Relaxed surfaces of ZrNCl (Pmmn)

Miller indices refer to the conventional cell with roughly a = 3.5 Å, b = 4.1 Å, c = 8.5 Å. A slab's termination, or an adsorbate's site, needn't be the most stable one. Unless it was free, the lattice is the bulk crystal's, which may come from another functional.

A (001) slab (4 Cl, 4 N and 4 Zr atoms), relaxed in r2SCAN+rVV10:
12
Lattice="3.5383 0 0 0 4.1184 0 0 0 28.8662" pbc="T T F"
Cl 2.654 1.03 7.562
Zr 0.885 1.03 9.487
N 0.885 3.089 10.068
N 2.654 1.03 10.697
Zr 2.654 3.089 11.278
Cl 0.885 3.089 13.2
Cl 2.654 1.03 15.666
Zr 0.885 1.03 17.588
N 0.885 3.089 18.169
N 2.654 1.03 18.798
Zr 2.654 3.089 19.379
Cl 0.885 3.089 21.304

A (001) slab (6 Cl, 6 N and 6 Zr atoms), relaxed in r2SCAN+rVV10 with the first 6 atoms held:
18
Lattice="3.5383 0 0 0 4.1184 0 0 0 37.0911" pbc="T T F"
Cl 2.654 1.03 15.725
Zr 0.885 1.03 17.649
N 0.885 3.089 18.235
N 2.654 1.03 18.856
Zr 2.654 3.089 19.442
Cl 0.885 3.089 21.366
Cl 2.654 1.03 7.612
Zr 0.885 1.03 9.538
N 0.885 3.089 10.12
N 2.654 1.03 10.748
Zr 2.654 3.089 11.331
Cl 0.885 3.089 13.254
Cl 2.654 1.03 23.837
Zr 0.885 1.03 25.761
N 0.885 3.089 26.343
N 2.654 1.03 26.971
Zr 2.654 3.089 27.553
Cl 0.885 3.089 29.479
